Relaxed structures from a DFT study of the aqueous cleavage of the Si-Si bond of Si(SiH3)2(OH)-SiH3 (a cluster model of silicon) by HF2⁻; 4 further explicit waters

They can include metastable forms and fragments. Learned potentials proposed many of the starting structures.

The reactants' complex (2 F, 19 H, 5 O and 4 Si atoms, charge -1, singlet), relaxed in B3LYP-D4 in a continuum of water:
30
pbc="F F F"
O 0.243 0.008 1.465
Si 0.999 -1.333 0.816
Si 2.984 -1.682 2.02
Si 1.539 -1.013 -1.454
Si -0.373 -3.238 0.987
F -2.278 1.983 -2.117
F -2.734 -0.211 -1.587
O -2.126 2.95 0.439
O 0.314 2.59 -2.234
O -2.362 0.259 1.098
O 0.679 2.618 0.518
H -0.753 0.074 1.34
H 3.865 -0.484 1.951
H 3.716 -2.839 1.437
H 2.701 -1.972 3.452
H 0.322 -0.764 -2.272
H 2.21 -2.236 -1.974
H 2.464 0.138 -1.635
H 0.361 -4.422 0.463
H -1.622 -3.073 0.195
H -0.751 -3.504 2.402
H -2.523 0.804 -1.854
H -2.245 2.71 -0.507
H -1.148 2.949 0.554
H 0.775 1.952 -2.798
H -0.638 2.325 -2.265
H -2.534 -0.066 0.189
H -2.38 1.241 0.989
H 0.665 2.544 -0.464
H 0.629 1.693 0.846

The products' complex (2 F, 19 H, 5 O and 4 Si atoms, charge -1, singlet), relaxed in B3LYP-D4 in a continuum of water:
30
pbc="F F F"
O -0.336 -0.106 0.917
Si -0.117 -1.093 -0.444
Si 1.792 -0.82 -1.8
Si -1.749 -2.721 -0.921
Si -3.4 0.776 1.396
F 0.715 -2.32 0.579
F -0.924 0.143 -1.43
O 3.303 1.262 1.041
O -0.194 2.741 -1.76
O 2.854 -1.31 2.066
O 0.815 2.379 0.84
H 2.99 -0.417 1.673
H 3.009 -1.54 -1.331
H 2.161 0.616 -1.957
H 1.5 -1.325 -3.175
H -2.322 -3.29 0.333
H -1.134 -3.865 -1.657
H -2.891 -2.242 -1.75
H -4.806 1.178 1.668
H -2.748 1.85 0.612
H -2.709 0.588 2.693
H 0.552 2.672 -0.06
H 2.433 1.717 0.906
H 3.709 1.233 0.162
H -0.516 1.816 -1.694
H -0.996 3.285 -1.759
H 2.126 -1.703 1.547
H -0.047 -0.523 1.741
H 0.349 1.513 0.93
H -3.418 -0.492 0.632

An intermediate (2 F, 19 H, 5 O and 4 Si atoms, charge -1, singlet), relaxed in B3LYP-D4 in a continuum of water:
30
pbc="F F F"
O 0.752 -0.533 -0.409
Si -0.062 0.662 -1.615
Si 1.886 1.919 -2.004
Si -0.653 -1.068 -3.088
Si -1.643 1.448 -0.064
F -0.878 1.793 -2.831
F 2.529 -1.9 -1.235
O 0.241 0.233 3.937
O -0.881 -2.395 0.702
O 1.746 0.825 1.743
O -1.674 -1.546 3.159
H 1.753 -1.3 -0.874
H 3.074 1.498 -1.206
H 1.656 3.363 -1.708
H 2.285 1.847 -3.441
H 0.003 -0.874 -4.414
H -2.123 -1.051 -3.342
H -0.31 -2.445 -2.631
H -1.506 0.915 1.319
H -3.025 1.114 -0.52
H -1.587 2.936 0.036
H -1.428 -1.843 2.244
H -1.615 -2.535 0.084
H 0.763 -0.205 4.626
H -0.302 -1.713 0.27
H 1.109 -0.066 0.39
H 1.653 1.778 1.595
H 1.201 0.634 2.549
H -2.51 -1.067 3.05
H -0.455 -0.425 3.679

An intermediate (2 F, 19 H, 5 O and 4 Si atoms, charge -1, singlet), relaxed in B3LYP-D4 in a continuum of water:
30
pbc="F F F"
O 0.242 1.482 0.558
Si -0.459 2.04 -0.82
Si -2.784 1.672 -0.724
Si 0.699 1.372 -2.766
Si -0.996 -1.906 -0.938
F -0.29 3.684 -0.783
F 1.409 -2.711 2.666
O 2.716 0.64 0.575
O 2.461 -2.036 0.249
O -0.993 0.641 2.839
O -0.824 -2.002 2.34
H -0.535 1.001 2.04
H -3.477 2.926 -0.314
H -3.128 0.609 0.252
H -3.288 1.288 -2.067
H 1.5 2.521 -3.28
H -0.259 0.973 -3.827
H 1.629 0.25 -2.491
H -1.064 -0.474 -1.473
H -1.883 -2.533 -2.008
H 0.339 -2.249 -1.612
H 0.381 -2.381 2.534
H 3.229 0.991 -0.169
H 1.205 1.181 0.553
H 2.661 -0.341 0.417
H 1.719 -2.171 -0.37
H -0.455 0.93 3.591
H 2.112 -2.33 1.121
H -0.895 -1.035 2.577
H -0.971 -2.031 1.331
